Relaxed structures: P63/mmc BN(0001) on R-3m KErTe2(0001)

6 cells of BN(0001) on 2 of KErTe2(0001), with [1-100] along [11-20]; the film is strained by +2.2% and +2.2% in the plane and +0.5% along its normal. The learned potential PET-MAD placed the film on the substrate, for up to three pairs of terminations. DFT then relaxed up to 6 Å on each side of the interface, with the rest of the substrate held and the rest of the film rigid, and the same atoms of each slab alone.

The interface (36 B, 6 Er, 6 K, 36 N and 12 Te atoms), relaxed in r2SCAN+rVV10:
96
Lattice="-2.2142 3.8352 0 -6.6427 -3.8352 0 0 0 57.6" pbc="T T F"
K -4.441 -0.012 6.997
Te -6.676 -1.3 8.997
Te -4.392 2.575 8.998
Er -6.66 1.267 10.728
Er -2.201 1.282 10.745
Te -4.428 0 12.464
Te 0 0 12.464
K -6.643 -1.278 14.818
K -2.214 -1.278 14.818
Te -4.428 -2.557 17.172
Te -2.214 1.278 17.172
Er -4.428 0 18.872
Er 0 0 18.872
Te -6.643 -1.278 20.571
Te -2.214 -1.278 20.571
K -4.428 -2.557 22.925
K -2.214 1.278 22.925
Te -4.428 0 25.279
Te 0 0 25.279
Er -6.656 -1.291 26.964
Er -4.409 2.565 27.006
Te -6.678 1.244 28.681
Te -2.17 1.3 28.706
K -4.404 -0.029 30.674
B -5.654 -3.007 33.81
N -4.913 -1.724 33.815
B -3.438 -1.723 33.821
N -7.128 -0.447 33.82
B -5.657 -0.449 33.827
N -2.7 -0.445 33.815
B -1.219 -0.446 33.812
N -4.913 0.832 33.808
B -3.433 0.836 33.828
N -0.484 0.831 33.818
N -2.699 2.11 33.823
B -1.222 2.108 33.811
N -5.65 -3.025 37.142
B -4.912 -1.747 37.142
N -3.436 -1.747 37.141
B -7.127 -0.468 37.142
N -5.65 -0.468 37.141
B -2.697 -0.468 37.143
N -1.222 -0.468 37.142
B -4.912 0.81 37.142
N -3.436 0.81 37.141
B -0.484 0.811 37.142
B -2.698 2.089 37.142
N -1.222 2.089 37.143
B -5.646 -3.037 40.41
N -4.908 -1.758 40.41
B -3.432 -1.758 40.41
N -7.122 -0.48 40.41
B -5.646 -0.48 40.41
N -2.694 -0.48 40.41
B -1.218 -0.48 40.41
N -4.908 0.798 40.41
B -3.432 0.798 40.41
N -0.48 0.798 40.41
N -2.694 2.077 40.41
B -1.218 2.077 40.41
N -5.646 -3.037 43.662
B -4.908 -1.758 43.662
N -3.432 -1.758 43.662
B -7.122 -0.48 43.662
N -5.646 -0.48 43.662
B -2.694 -0.48 43.662
N -1.218 -0.48 43.662
B -4.908 0.798 43.662
N -3.432 0.798 43.662
B -0.48 0.798 43.662
B -2.694 2.077 43.662
N -1.218 2.077 43.662
B -5.642 -3.047 47.057
N -4.904 -1.769 47.056
B -3.428 -1.769 47.057
N -7.119 -0.491 47.056
B -5.642 -0.491 47.057
N -2.69 -0.491 47.056
B -1.214 -0.491 47.057
N -4.904 0.787 47.056
B -3.428 0.788 47.057
N -0.476 0.788 47.056
N -2.69 2.066 47.056
B -1.214 2.066 47.057
N -5.635 -3.041 50.429
B -4.897 -1.762 50.426
N -3.421 -1.762 50.429
B -7.111 -0.484 50.426
N -5.635 -0.484 50.429
B -2.683 -0.484 50.426
N -1.207 -0.484 50.429
B -4.897 0.795 50.426
N -3.421 0.795 50.429
B -0.468 0.795 50.426
B -2.683 2.073 50.426
N -1.207 2.073 50.429

The strained slab of P63/mmc BN(0001) alone (36 B and 36 N atoms), relaxed in r2SCAN+rVV10:
72
Lattice="-2.2142 3.8352 0 -6.6427 -3.8352 0 0 0 30.24" pbc="T T F"
B -5.629 -3.057 6.729
N -4.892 -1.778 6.728
B -3.415 -1.778 6.729
N -7.106 -0.5 6.729
B -5.63 -0.5 6.73
N -2.678 -0.5 6.728
B -1.201 -0.5 6.73
N -4.892 0.779 6.728
B -3.415 0.778 6.73
N -0.463 0.779 6.728
N -2.678 2.057 6.729
B -1.201 2.057 6.73
N -5.641 -3.05 10.095
B -4.902 -1.772 10.095
N -3.426 -1.772 10.095
B -7.117 -0.493 10.095
N -5.641 -0.494 10.095
B -2.688 -0.494 10.095
N -1.212 -0.494 10.095
B -4.902 0.785 10.095
N -3.426 0.784 10.094
B -0.474 0.785 10.095
B -2.688 2.063 10.095
N -1.213 2.063 10.095
B -5.644 -3.048 13.494
N -4.906 -1.77 13.494
B -3.43 -1.77 13.494
N -7.12 -0.492 13.494
B -5.644 -0.492 13.494
N -2.692 -0.492 13.494
B -1.215 -0.492 13.494
N -4.906 0.787 13.494
B -3.43 0.787 13.494
N -0.477 0.787 13.494
N -2.692 2.065 13.494
B -1.215 2.065 13.494
N -5.644 -3.048 16.745
B -4.906 -1.77 16.745
N -3.43 -1.77 16.745
B -7.12 -0.492 16.745
N -5.644 -0.492 16.745
B -2.692 -0.492 16.745
N -1.215 -0.492 16.745
B -4.906 0.787 16.745
N -3.43 0.787 16.745
B -0.477 0.787 16.745
B -2.692 2.065 16.745
N -1.215 2.065 16.745
B -5.639 -3.059 20.14
N -4.902 -1.781 20.14
B -3.425 -1.781 20.14
N -7.116 -0.503 20.14
B -5.639 -0.502 20.14
N -2.688 -0.503 20.14
B -1.211 -0.502 20.14
N -4.902 0.776 20.14
B -3.425 0.776 20.14
N -0.473 0.776 20.14
N -2.688 2.054 20.14
B -1.211 2.055 20.14
N -5.633 -3.052 23.512
B -4.894 -1.774 23.509
N -3.418 -1.774 23.512
B -7.109 -0.495 23.509
N -5.633 -0.495 23.512
B -2.68 -0.495 23.509
N -1.204 -0.495 23.512
B -4.894 0.783 23.509
N -3.418 0.783 23.512
B -0.466 0.783 23.509
B -2.68 2.062 23.509
N -1.204 2.061 23.512
